Relaxed structures: Fm-3m GdSb(100) on 4H SiC(0001)A

5 cells of GdSb(100) on 12 of SiC(0001)A, with [001] along [11-20]; the film is strained by +2.6% and −1.3% in the plane and +0.1% along its normal. The learned potential PET-MAD placed the film on the substrate, for up to three pairs of terminations. DFT then relaxed up to 6 Å on each side of the interface, with the rest of the substrate held and the rest of the film rigid, and the same atoms of each slab alone.

The interface (120 C, 20 Gd, 20 Sb and 120 Si atoms), relaxed in r2SCAN+rVV10:
280
Lattice="6.1479 0 0 -3.074 15.9728 0 0 0 50.4" pbc="T T F"
Si 3.072 1.773 7.19
Si -0.002 7.097 7.19
Si 3.072 12.421 7.19
C 1.63 0.942 8.117
C 4.512 0.941 8.115
C 3.071 3.441 8.112
C 1.438 6.265 8.115
C 4.704 6.266 8.117
C -0.003 8.765 8.112
C -1.636 11.589 8.115
C 1.63 11.59 8.117
C 3.071 14.089 8.112
C -0.004 3.549 8.251
C 3.07 8.873 8.251
C -0.004 14.197 8.251
Si 6.145 -0.001 8.461
Si 3.071 5.324 8.461
Si -0.003 10.648 8.461
Si 1.448 2.712 8.808
Si 4.693 2.71 8.81
Si -0.003 5.225 8.81
Si 1.618 8.034 8.81
Si 4.522 8.036 8.808
Si 3.071 10.549 8.81
Si -1.455 13.358 8.81
Si 1.448 13.36 8.808
Si -0.003 15.873 8.81
C 6.147 -0.001 10.516
C 3.073 5.324 10.516
C -0.001 10.648 10.516
C 3.073 0.009 10.688
C 1.545 2.656 10.687
C 4.6 2.656 10.687
C -0.001 5.333 10.688
C -1.529 7.981 10.687
C 1.526 7.98 10.687
C 3.073 10.658 10.688
C -1.548 13.305 10.687
C 1.545 13.305 10.687
Si -0.001 1.761 11.254
Si 3.073 1.773 11.287
Si 1.548 4.443 11.254
Si 4.598 4.443 11.254
Si -0.001 7.098 11.287
Si 3.073 7.085 11.254
Si -1.526 9.767 11.254
Si 1.524 9.767 11.254
Si -0.001 12.41 11.254
Si 3.073 12.422 11.287
Si -1.55 15.091 11.254
Si 1.548 15.091 11.254
C 0 1.775 13.157
C 3.074 1.775 13.157
C 1.537 4.437 13.157
C 4.611 4.437 13.157
C 0 7.099 13.157
C 3.074 7.099 13.157
C -1.537 9.761 13.157
C 1.537 9.761 13.157
C 0 12.423 13.157
C 3.074 12.423 13.157
C -1.537 15.085 13.157
C 1.537 15.085 13.157
Si 0 0 13.78
Si 3.074 0 13.78
Si 1.537 2.662 13.78
Si 4.611 2.662 13.78
Si 0 5.324 13.78
Si 3.074 5.324 13.78
Si -1.537 7.986 13.78
Si 1.537 7.986 13.78
Si 0 10.649 13.78
Si 3.074 10.649 13.78
Si -1.537 13.311 13.78
Si 1.537 13.311 13.78
C 0 0 15.665
C 3.074 0 15.665
C 1.537 2.662 15.665
C 4.611 2.662 15.665
C 0 5.324 15.665
C 3.074 5.324 15.665
C -1.537 7.986 15.665
C 1.537 7.986 15.665
C 0 10.649 15.665
C 3.074 10.649 15.665
C -1.537 13.311 15.665
C 1.537 13.311 15.665
Si 1.537 0.887 16.296
Si 4.611 0.887 16.296
Si 0 3.55 16.296
Si 3.074 3.55 16.296
Si 1.537 6.212 16.296
Si 4.611 6.212 16.296
Si 0 8.874 16.296
Si 3.074 8.874 16.296
Si -1.537 11.536 16.296
Si 1.537 11.536 16.296
Si 0 14.198 16.296
Si 3.074 14.198 16.296
C 1.537 0.887 18.188
C 4.611 0.887 18.188
C 0 3.55 18.188
C 3.074 3.55 18.188
C 1.537 6.212 18.188
C 4.611 6.212 18.188
C 0 8.874 18.188
C 3.074 8.874 18.188
C -1.537 11.536 18.188
C 1.537 11.536 18.188
C 0 14.198 18.188
C 3.074 14.198 18.188
Si 0 0 18.811
Si 3.074 0 18.811
Si 1.537 2.662 18.811
Si 4.611 2.662 18.811
Si 0 5.324 18.811
Si 3.074 5.324 18.811
Si -1.537 7.986 18.811
Si 1.537 7.986 18.811
Si 0 10.649 18.811
Si 3.074 10.649 18.811
Si -1.537 13.311 18.811
Si 1.537 13.311 18.811
C 0 0 20.697
C 3.074 0 20.697
C 1.537 2.662 20.697
C 4.611 2.662 20.697
C 0 5.324 20.697
C 3.074 5.324 20.697
C -1.537 7.986 20.697
C 1.537 7.986 20.697
C 0 10.649 20.697
C 3.074 10.649 20.697
C -1.537 13.311 20.697
C 1.537 13.311 20.697
Si 0 1.775 21.327
Si 3.074 1.775 21.327
Si 1.537 4.437 21.327
Si 4.611 4.437 21.327
Si 0 7.099 21.327
Si 3.074 7.099 21.327
Si -1.537 9.761 21.327
Si 1.537 9.761 21.327
Si 0 12.423 21.327
Si 3.074 12.423 21.327
Si -1.537 15.085 21.327
Si 1.537 15.085 21.327
C 0 1.775 23.219
C 3.074 1.775 23.219
C 1.537 4.437 23.219
C 4.611 4.437 23.219
C 0 7.099 23.219
C 3.074 7.099 23.219
C -1.537 9.761 23.219
C 1.537 9.761 23.219
C 0 12.423 23.219
C 3.074 12.423 23.219
C -1.537 15.085 23.219
C 1.537 15.085 23.219
Si 0 0 23.842
Si 3.074 0 23.842
Si 1.537 2.662 23.842
Si 4.611 2.662 23.842
Si 0 5.324 23.842
Si 3.074 5.324 23.842
Si -1.537 7.986 23.842
Si 1.537 7.986 23.842
Si 0 10.649 23.842
Si 3.074 10.649 23.842
Si -1.537 13.311 23.842
Si 1.537 13.311 23.842
C 0 0 25.728
C 3.074 0 25.728
C 1.537 2.662 25.728
C 4.611 2.662 25.728
C 0 5.324 25.728
C 3.074 5.324 25.728
C -1.537 7.986 25.728
C 1.537 7.986 25.728
C 0 10.649 25.728
C 3.074 10.649 25.728
C -1.537 13.311 25.728
C 1.537 13.311 25.728
Si -0.006 14.19 26.335
Si 1.528 0.885 26.367
Si 4.62 0.88 26.358
Si 0.005 3.551 26.36
Si 3.074 3.555 26.351
Si 1.542 6.209 26.364
Si 4.615 6.213 26.368
Si -0.002 8.871 26.358
Si 3.077 8.879 26.369
Si -1.544 11.533 26.364
Si 1.535 11.534 26.361
Si 3.068 14.207 26.372
C 3.089 3.552 28.238
C 4.632 6.212 28.245
C -0.001 8.871 28.244
C 1.518 11.535 28.241
C -0.038 14.176 28.203
C 1.522 0.878 28.261
C 4.621 0.864 28.258
C 0.018 3.537 28.258
C 1.561 6.204 28.261
C 3.079 8.888 28.268
C -1.564 11.537 28.261
C 3.041 14.212 28.291
Si 4.613 2.647 28.82
Si 1.541 7.988 28.847
Si 0.002 15.925 28.82
Si 1.571 2.668 28.885
Si 0.028 5.32 28.9
Si 3.103 5.319 28.9
Si -1.527 7.994 28.904
Si -0.028 10.643 28.878
Si 3.053 10.661 28.929
Si -1.567 13.308 28.857
Si 1.478 13.324 28.864
Si 3.065 15.97 28.988
C -0.044 15.876 30.643
C 1.652 2.576 30.742
C 4.629 2.625 30.711
C 1.549 7.982 30.732
C -0.063 10.612 30.719
C 1.377 13.208 30.712
C 0.047 5.296 30.756
C 3.182 5.335 30.777
C -1.518 7.965 30.767
C 2.934 10.749 30.816
C -1.622 13.308 30.755
C 0.034 0.033 31.016
Si 0.076 1.842 31.227
Si 3.107 7.096 31.242
Si 3.144 1.618 31.274
Si 4.693 4.419 31.274
Si 1.448 9.77 31.283
Si 2.95 12.518 31.348
Si -1.494 15.06 31.339
Si 0.015 7.072 31.372
Si -0.11 12.341 31.357
Gd 1.654 4.387 32.254
Gd -1.613 9.78 32.273
Gd 5.898 0.166 33.628
Sb 2.806 0.809 33.797
Sb 5.186 3.574 33.859
Sb 2.706 7.143 33.949
Sb 2.95 13 33.913
Sb 1.179 9.566 33.967
Gd -0.158 13.587 33.969
Gd -0.382 6.667 34.282
Sb 5.951 0.364 36.919
Gd 2.87 0.484 37.008
Gd -0.239 3.534 37.02
Sb 2.826 3.611 37.043
Gd 2.962 13.125 37.013
Sb -0.117 13.177 37.02
Gd 2.892 6.759 37.114
Gd -0.035 9.975 37.055
Sb 3.058 9.959 37.08
Sb -0.16 6.773 37.185
Sb 2.924 0.384 40.117
Sb -0.15 3.579 40.117
Sb 2.924 6.774 40.117
Sb -0.15 9.968 40.117
Sb 2.924 13.163 40.117
Gd 5.998 0.382 40.196
Gd 2.924 3.577 40.196
Gd -0.15 6.771 40.196
Gd 2.924 9.966 40.196
Gd -0.15 13.16 40.196
Gd 2.92 0.381 43.098
Gd -0.154 3.575 43.098
Gd 2.92 6.77 43.098
Gd -0.154 9.965 43.098
Gd 2.92 13.159 43.098
Sb 5.996 0.384 43.339
Sb 2.922 3.578 43.339
Sb -0.152 6.773 43.339
Sb 2.922 9.967 43.339
Sb -0.152 13.162 43.339

The strained slab of Fm-3m GdSb(100) alone (20 Gd and 20 Sb atoms), relaxed in r2SCAN+rVV10:
40
Lattice="6.1479 0 0 -3.074 15.9728 0 0 0 23.04" pbc="T T F"
Sb 2.862 0.325 6.765
Sb -0.212 3.519 6.765
Sb 2.862 6.714 6.765
Sb -0.212 9.908 6.765
Sb 2.862 13.103 6.765
Gd 5.936 0.325 6.982
Gd 2.862 3.519 6.982
Gd -0.211 6.714 6.982
Gd 2.862 9.909 6.982
Gd -0.212 13.103 6.982
Gd 2.862 0.323 9.923
Gd -0.212 3.518 9.923
Gd 2.862 6.712 9.923
Gd -0.212 9.906 9.923
Gd 2.862 13.101 9.923
Sb 5.936 0.323 10
Sb 2.862 3.518 9.999
Sb -0.212 6.712 10
Sb 2.862 9.907 10
Sb -0.212 13.101 10
Sb 2.861 0.323 13.024
Sb -0.212 3.517 13.024
Sb 2.861 6.712 13.024
Sb -0.213 9.906 13.024
Sb 2.862 13.101 13.024
Gd 5.935 0.32 13.103
Gd 2.861 3.515 13.103
Gd -0.213 6.709 13.103
Gd 2.861 9.904 13.103
Gd -0.213 13.098 13.103
Gd 2.858 0.319 16.005
Gd -0.216 3.514 16.005
Gd 2.858 6.708 16.005
Gd -0.216 9.903 16.005
Gd 2.858 13.097 16.005
Sb 5.934 0.322 16.246
Sb 2.86 3.516 16.246
Sb -0.214 6.711 16.246
Sb 2.86 9.905 16.246
Sb -0.214 13.1 16.246

The interface (120 C, 20 Gd, 20 Sb and 120 Si atoms), relaxed in r2SCAN+rVV10:
280
Lattice="6.1479 0 0 -3.074 15.9728 0 0 0 50.4" pbc="T T F"
C 1.532 0.915 7.606
C 0.015 3.538 7.617
C 3.045 3.537 7.612
C 4.606 6.239 7.606
C -0.029 8.861 7.612
C 3.089 8.862 7.617
C 1.532 11.564 7.606
C 0.015 14.187 7.617
C 3.045 14.185 7.612
Si 1.531 2.664 8.037
Si 4.605 7.988 8.037
Si 1.531 13.312 8.037
Si 4.603 2.845 8.112
Si -0.171 5.233 8.114
Si 3.245 5.225 8.121
Si 1.529 8.169 8.112
Si 0.171 10.549 8.121
Si 2.903 10.558 8.114
Si -1.545 13.493 8.112
Si -2.903 15.873 8.121
Si -0.171 15.882 8.114
C 3.09 0.01 10.022
C 6.129 0.01 10.023
C 4.609 2.639 10.022
C 1.536 2.662 10.028
C 0.016 5.335 10.022
C 3.055 5.334 10.023
C 1.535 7.963 10.022
C 4.61 7.986 10.028
C -0.019 10.658 10.023
C 3.09 10.659 10.022
C -1.539 13.287 10.022
C 1.536 13.31 10.028
Si 0.011 1.781 10.629
Si 3.061 1.78 10.629
Si 1.536 4.423 10.629
Si 4.611 4.435 10.631
Si -0.013 7.105 10.629
Si 3.085 7.105 10.629
Si -1.538 9.747 10.629
Si 1.537 9.759 10.631
Si 0.011 12.429 10.629
Si 3.061 12.429 10.629
Si -1.537 15.084 10.631
Si 1.536 15.071 10.629
C 0 1.775 12.525
C 3.074 1.775 12.525
C 1.537 4.437 12.525
C 4.611 4.437 12.525
C 0 7.099 12.525
C 3.074 7.099 12.525
C -1.537 9.761 12.525
C 1.537 9.761 12.525
C 0 12.423 12.525
C 3.074 12.423 12.525
C -1.537 15.085 12.525
C 1.537 15.085 12.525
Si 0 0 13.148
Si 3.074 0 13.148
Si 1.537 2.662 13.148
Si 4.611 2.662 13.148
Si 0 5.324 13.148
Si 3.074 5.324 13.148
Si -1.537 7.986 13.148
Si 1.537 7.986 13.148
Si 0 10.649 13.148
Si 3.074 10.649 13.148
Si -1.537 13.311 13.148
Si 1.537 13.311 13.148
C 0 0 15.034
C 3.074 0 15.034
C 1.537 2.662 15.034
C 4.611 2.662 15.034
C 0 5.324 15.034
C 3.074 5.324 15.034
C -1.537 7.986 15.034
C 1.537 7.986 15.034
C 0 10.649 15.034
C 3.074 10.649 15.034
C -1.537 13.311 15.034
C 1.537 13.311 15.034
Si 1.537 0.887 15.664
Si 4.611 0.887 15.664
Si 0 3.55 15.664
Si 3.074 3.55 15.664
Si 1.537 6.212 15.664
Si 4.611 6.212 15.664
Si 0 8.874 15.664
Si 3.074 8.874 15.664
Si -1.537 11.536 15.664
Si 1.537 11.536 15.664
Si 0 14.198 15.664
Si 3.074 14.198 15.664
C 1.537 0.887 17.556
C 4.611 0.887 17.556
C 0 3.55 17.556
C 3.074 3.55 17.556
C 1.537 6.212 17.556
C 4.611 6.212 17.556
C 0 8.874 17.556
C 3.074 8.874 17.556
C -1.537 11.536 17.556
C 1.537 11.536 17.556
C 0 14.198 17.556
C 3.074 14.198 17.556
Si 0 0 18.18
Si 3.074 0 18.18
Si 1.537 2.662 18.18
Si 4.611 2.662 18.18
Si 0 5.324 18.18
Si 3.074 5.324 18.18
Si -1.537 7.986 18.18
Si 1.537 7.986 18.18
Si 0 10.649 18.18
Si 3.074 10.649 18.18
Si -1.537 13.311 18.18
Si 1.537 13.311 18.18
C 0 0 20.065
C 3.074 0 20.065
C 1.537 2.662 20.065
C 4.611 2.662 20.065
C 0 5.324 20.065
C 3.074 5.324 20.065
C -1.537 7.986 20.065
C 1.537 7.986 20.065
C 0 10.649 20.065
C 3.074 10.649 20.065
C -1.537 13.311 20.065
C 1.537 13.311 20.065
Si 0 1.775 20.696
Si 3.074 1.775 20.696
Si 1.537 4.437 20.696
Si 4.611 4.437 20.696
Si 0 7.099 20.696
Si 3.074 7.099 20.696
Si -1.537 9.761 20.696
Si 1.537 9.761 20.696
Si 0 12.423 20.696
Si 3.074 12.423 20.696
Si -1.537 15.085 20.696
Si 1.537 15.085 20.696
C 0 1.775 22.588
C 3.074 1.775 22.588
C 1.537 4.437 22.588
C 4.611 4.437 22.588
C 0 7.099 22.588
C 3.074 7.099 22.588
C -1.537 9.761 22.588
C 1.537 9.761 22.588
C 0 12.423 22.588
C 3.074 12.423 22.588
C -1.537 15.085 22.588
C 1.537 15.085 22.588
Si 0 0 23.211
Si 3.074 0 23.211
Si 1.537 2.662 23.211
Si 4.611 2.662 23.211
Si 0 5.324 23.211
Si 3.074 5.324 23.211
Si -1.537 7.986 23.211
Si 1.537 7.986 23.211
Si 0 10.649 23.211
Si 3.074 10.649 23.211
Si -1.537 13.311 23.211
Si 1.537 13.311 23.211
C 0 0 25.096
C 3.074 0 25.096
C 1.537 2.662 25.096
C 4.611 2.662 25.096
C 0 5.324 25.096
C 3.074 5.324 25.096
C -1.537 7.986 25.096
C 1.537 7.986 25.096
C 0 10.649 25.096
C 3.074 10.649 25.096
C -1.537 13.311 25.096
C 1.537 13.311 25.096
Si 1.537 0.887 25.727
Si 4.611 0.887 25.727
Si 0 3.55 25.727
Si 3.074 3.55 25.727
Si 1.537 6.212 25.727
Si 4.611 6.212 25.727
Si 0 8.874 25.727
Si 3.074 8.874 25.727
Si -1.537 11.536 25.727
Si 1.537 11.536 25.727
Si 0 14.198 25.727
Si 3.074 14.198 25.727
C 1.537 0.891 27.629
C 4.609 0.879 27.616
C 0 3.548 27.615
C 3.066 3.553 27.591
C 1.528 6.224 27.62
C 4.613 6.209 27.61
C 0.007 8.871 27.637
C 3.079 8.87 27.639
C -1.536 11.539 27.633
C 1.543 11.534 27.638
C 0.008 14.195 27.625
C 3.081 14.213 27.634
Si 1.545 2.667 28.229
Si 4.595 2.658 28.191
Si -0.005 5.321 28.235
Si 3.069 5.325 28.197
Si -1.528 7.973 28.245
Si -0.001 10.647 28.246
Si -0.001 15.967 28.243
Si -0.001 0.019 28.277
Si 1.541 7.987 28.276
Si 3.082 10.649 28.256
Si -1.535 13.322 28.255
Si 1.554 13.319 28.266
C 4.578 2.65 30.03
C 3.066 5.319 30.044
C 1.556 2.686 30.145
C -0.008 5.301 30.123
C -1.517 7.947 30.134
C -1.528 13.333 30.135
C 1.561 13.306 30.145
C -0.007 15.97 30.145
C 0.003 0.07 30.203
C 1.563 7.972 30.234
C -0.007 10.648 30.154
C 3.092 10.642 30.18
Si 3.1 1.764 30.703
Si 4.567 4.385 30.716
Si 1.552 4.467 30.675
Si -1.529 9.704 30.716
Si 1.541 9.79 30.741
Si -0.03 1.909 30.778
Si 3.129 7.023 30.778
Si 0.005 12.455 30.788
Si -1.545 15.093 30.756
Si 1.543 15.11 30.813
Si -0.003 7.047 30.857
Si 3.105 12.443 30.869
C -0.214 2.577 32.509
C 3.34 6.75 32.614
C -0.047 12.416 32.597
Sb 4.358 1.438 33.267
Sb 2.113 4.956 33.251
Gd -0.967 5.155 33.329
Sb 4.466 8.476 33.443
Sb 1.269 10.966 33.363
Sb -1.876 14.81 33.415
Gd 1.373 7.975 33.471
Gd 1.213 14.168 33.59
Gd -1.878 11.623 33.674
Gd 1.502 1.824 33.785
Sb 4.588 4.979 36.507
Gd 4.489 1.771 36.607
Gd 1.505 5.007 36.612
Sb 1.466 8.143 36.585
Gd 4.536 8.187 36.619
Gd 1.415 11.326 36.609
Gd -1.708 14.581 36.595
Sb 1.377 14.552 36.649
Sb 1.407 1.82 36.721
Sb -1.65 11.392 36.681
Sb 4.511 1.782 39.673
Sb 1.437 4.976 39.673
Sb 4.511 8.171 39.673
Sb 1.437 11.365 39.673
Sb -1.637 14.56 39.673
Gd 1.437 1.779 39.752
Gd 4.511 4.974 39.752
Gd 1.437 8.168 39.752
Gd -1.637 11.363 39.752
Gd 1.437 14.558 39.752
Gd 4.508 1.778 42.654
Gd 1.434 4.973 42.654
Gd 4.508 8.167 42.654
Gd 1.434 11.362 42.654
Gd -1.64 14.556 42.654
Sb 1.435 1.781 42.895
Sb 4.509 4.975 42.895
Sb 1.435 8.17 42.895
Sb -1.639 11.364 42.895
Sb 1.435 14.559 42.895

The interface (120 C, 20 Gd, 20 Sb and 120 Si atoms), relaxed in r2SCAN+rVV10:
280
Lattice="6.1479 0 0 -3.074 15.9728 0 0 0 50.4" pbc="T T F"
C 0.018 0.01 7.604
C 3.049 0.013 7.61
C 1.536 2.64 7.612
C -0.025 5.337 7.61
C 3.092 5.334 7.604
C 4.61 7.965 7.612
C 0.018 10.659 7.604
C 3.049 10.661 7.61
C 1.536 13.289 7.612
Si 1.532 0.888 8.041
Si 4.606 6.213 8.041
Si 1.532 11.537 8.041
Si 4.608 0.702 8.114
Si 0.149 3.639 8.111
Si 2.921 3.638 8.109
Si 1.534 6.026 8.114
Si -0.153 8.962 8.109
Si 3.223 8.963 8.111
Si -1.54 11.351 8.114
Si 0.149 14.288 8.111
Si 2.921 14.287 8.109
C 1.536 0.887 10.028
C 4.61 0.903 10.023
C -0.016 3.542 10.022
C 3.088 3.54 10.022
C 1.536 6.227 10.023
C 4.61 6.211 10.028
C 0.014 8.864 10.022
C 3.058 8.866 10.022
C 1.536 11.535 10.028
C -1.538 11.551 10.023
C -0.016 14.19 10.022
C 3.088 14.189 10.022
Si 0.014 0.008 10.606
Si 3.058 0.009 10.608
Si 1.536 2.645 10.607
Si 4.611 2.661 10.616
Si -0.016 5.333 10.608
Si 3.088 5.332 10.606
Si 1.537 7.986 10.616
Si 4.61 7.969 10.607
Si 0.014 10.656 10.606
Si 3.058 10.657 10.608
Si -1.537 13.31 10.616
Si 1.536 13.293 10.607
C 0 0 12.506
C 3.074 0 12.506
C 1.537 2.662 12.506
C 4.611 2.662 12.506
C 0 5.324 12.506
C 3.074 5.324 12.506
C -1.537 7.986 12.506
C 1.537 7.986 12.506
C 0 10.649 12.506
C 3.074 10.649 12.506
C -1.537 13.311 12.506
C 1.537 13.311 12.506
Si 0 1.775 13.137
Si 3.074 1.775 13.137
Si 1.537 4.437 13.137
Si 4.611 4.437 13.137
Si 0 7.099 13.137
Si 3.074 7.099 13.137
Si -1.537 9.761 13.137
Si 1.537 9.761 13.137
Si 0 12.423 13.137
Si 3.074 12.423 13.137
Si -1.537 15.085 13.137
Si 1.537 15.085 13.137
C 0 1.775 15.029
C 3.074 1.775 15.029
C 1.537 4.437 15.029
C 4.611 4.437 15.029
C 0 7.099 15.029
C 3.074 7.099 15.029
C -1.537 9.761 15.029
C 1.537 9.761 15.029
C 0 12.423 15.029
C 3.074 12.423 15.029
C -1.537 15.085 15.029
C 1.537 15.085 15.029
Si 0 0 15.652
Si 3.074 0 15.652
Si 1.537 2.662 15.652
Si 4.611 2.662 15.652
Si 0 5.324 15.652
Si 3.074 5.324 15.652
Si -1.537 7.986 15.652
Si 1.537 7.986 15.652
Si 0 10.649 15.652
Si 3.074 10.649 15.652
Si -1.537 13.311 15.652
Si 1.537 13.311 15.652
C 0 0 17.538
C 3.074 0 17.538
C 1.537 2.662 17.538
C 4.611 2.662 17.538
C 0 5.324 17.538
C 3.074 5.324 17.538
C -1.537 7.986 17.538
C 1.537 7.986 17.538
C 0 10.649 17.538
C 3.074 10.649 17.538
C -1.537 13.311 17.538
C 1.537 13.311 17.538
Si 1.537 0.887 18.168
Si 4.611 0.887 18.168
Si 0 3.55 18.168
Si 3.074 3.55 18.168
Si 1.537 6.212 18.168
Si 4.611 6.212 18.168
Si 0 8.874 18.168
Si 3.074 8.874 18.168
Si -1.537 11.536 18.168
Si 1.537 11.536 18.168
Si 0 14.198 18.168
Si 3.074 14.198 18.168
C 1.537 0.887 20.06
C 4.611 0.887 20.06
C 0 3.55 20.06
C 3.074 3.55 20.06
C 1.537 6.212 20.06
C 4.611 6.212 20.06
C 0 8.874 20.06
C 3.074 8.874 20.06
C -1.537 11.536 20.06
C 1.537 11.536 20.06
C 0 14.198 20.06
C 3.074 14.198 20.06
Si 0 0 20.683
Si 3.074 0 20.683
Si 1.537 2.662 20.683
Si 4.611 2.662 20.683
Si 0 5.324 20.683
Si 3.074 5.324 20.683
Si -1.537 7.986 20.683
Si 1.537 7.986 20.683
Si 0 10.649 20.683
Si 3.074 10.649 20.683
Si -1.537 13.311 20.683
Si 1.537 13.311 20.683
C 0 0 22.569
C 3.074 0 22.569
C 1.537 2.662 22.569
C 4.611 2.662 22.569
C 0 5.324 22.569
C 3.074 5.324 22.569
C -1.537 7.986 22.569
C 1.537 7.986 22.569
C 0 10.649 22.569
C 3.074 10.649 22.569
C -1.537 13.311 22.569
C 1.537 13.311 22.569
Si 0 1.775 23.2
Si 3.074 1.775 23.2
Si 1.537 4.437 23.2
Si 4.611 4.437 23.2
Si 0 7.099 23.2
Si 3.074 7.099 23.2
Si -1.537 9.761 23.2
Si 1.537 9.761 23.2
Si 0 12.423 23.2
Si 3.074 12.423 23.2
Si -1.537 15.085 23.2
Si 1.537 15.085 23.2
C 0 1.775 25.092
C 3.074 1.775 25.092
C 1.537 4.437 25.092
C 4.611 4.437 25.092
C 0 7.099 25.092
C 3.074 7.099 25.092
C -1.537 9.761 25.092
C 1.537 9.761 25.092
C 0 12.423 25.092
C 3.074 12.423 25.092
C -1.537 15.085 25.092
C 1.537 15.085 25.092
Si 0 0 25.715
Si 3.074 0 25.715
Si 1.537 2.662 25.715
Si 4.611 2.662 25.715
Si 0 5.324 25.715
Si 3.074 5.324 25.715
Si -1.537 7.986 25.715
Si 1.537 7.986 25.715
Si 0 10.649 25.715
Si 3.074 10.649 25.715
Si -1.537 13.311 25.715
Si 1.537 13.311 25.715
C 0.01 0.004 27.613
C 3.07 0.003 27.62
C 1.537 2.665 27.605
C 4.622 2.652 27.587
C 0.005 5.319 27.589
C 3.076 5.327 27.582
C -1.535 7.992 27.607
C 1.53 7.985 27.616
C -0.001 10.644 27.625
C 3.074 10.642 27.615
C -1.545 13.308 27.609
C 1.532 13.313 27.616
Si 4.616 0.88 28.238
Si -0.004 3.549 28.219
Si 3.091 3.547 28.186
Si 1.541 6.205 28.223
Si 4.616 6.21 28.193
Si 3.069 8.861 28.239
Si -1.542 11.54 28.243
Si 1.54 11.537 28.234
Si 3.073 14.204 28.247
Si 1.541 0.903 28.269
Si -0.002 8.871 28.265
Si -0.016 14.197 28.256
C 3.112 3.54 30.034
C 4.621 6.206 30.047
C 4.622 0.883 30.149
C -0.016 3.568 30.143
C 1.547 6.184 30.118
C 3.06 8.832 30.137
C -0.027 14.187 30.146
C 3.068 14.217 30.134
C 1.539 0.952 30.205
C -0.017 8.855 30.232
C -1.549 11.527 30.174
C 1.548 11.531 30.151
Si 4.588 2.651 30.708
Si 3.116 5.273 30.732
Si -0.013 5.351 30.67
Si 3.072 10.59 30.707
Si 0.001 10.675 30.737
Si 0.013 0.004 30.756
Si 3.07 0.018 30.825
Si 1.571 2.792 30.775
Si 4.566 7.91 30.779
Si 1.535 13.34 30.788
Si 1.547 7.928 30.867
Si -1.568 13.325 30.877
C 1.752 3.45 32.508
C 4.373 7.635 32.617
C 1.589 13.3 32.599
Sb -0.532 5.839 33.245
Sb 3.331 2.33 33.279
Gd 2.554 6.051 33.369
Sb 0.277 11.843 33.355
Sb -2.72 15.692 33.415
Gd 0.187 8.854 33.49
Sb 3.238 9.35 33.451
Gd 0.337 15.055 33.59
Gd 3.423 12.498 33.663
Gd 0.04 2.706 33.789
Sb 3.102 5.848 36.529
Gd 3.209 2.638 36.607
Gd 0.03 5.883 36.609
Sb 0.079 9.021 36.597
Gd 3.154 9.048 36.621
Gd 0.136 12.221 36.612
Gd -2.896 15.443 36.593
Sb 0.142 2.694 36.728
Sb 3.2 12.261 36.68
Sb 0.168 15.427 36.654
Sb 3.185 2.661 39.678
Sb 0.111 5.856 39.678
Sb 3.185 9.05 39.678
Sb 0.111 12.245 39.678
Sb -2.963 15.439 39.678
Gd 0.11 2.659 39.756
Gd 3.184 5.853 39.756
Gd 0.111 9.048 39.756
Gd 3.184 12.242 39.756
Gd 0.111 15.437 39.756
Gd 3.181 2.658 42.659
Gd 0.107 5.852 42.659
Gd 3.181 9.047 42.659
Gd 0.107 12.241 42.659
Gd -2.967 15.436 42.659
Sb 0.109 2.66 42.9
Sb 3.183 5.855 42.9
Sb 0.109 9.049 42.9
Sb 3.183 12.244 42.9
Sb 0.109 15.438 42.9
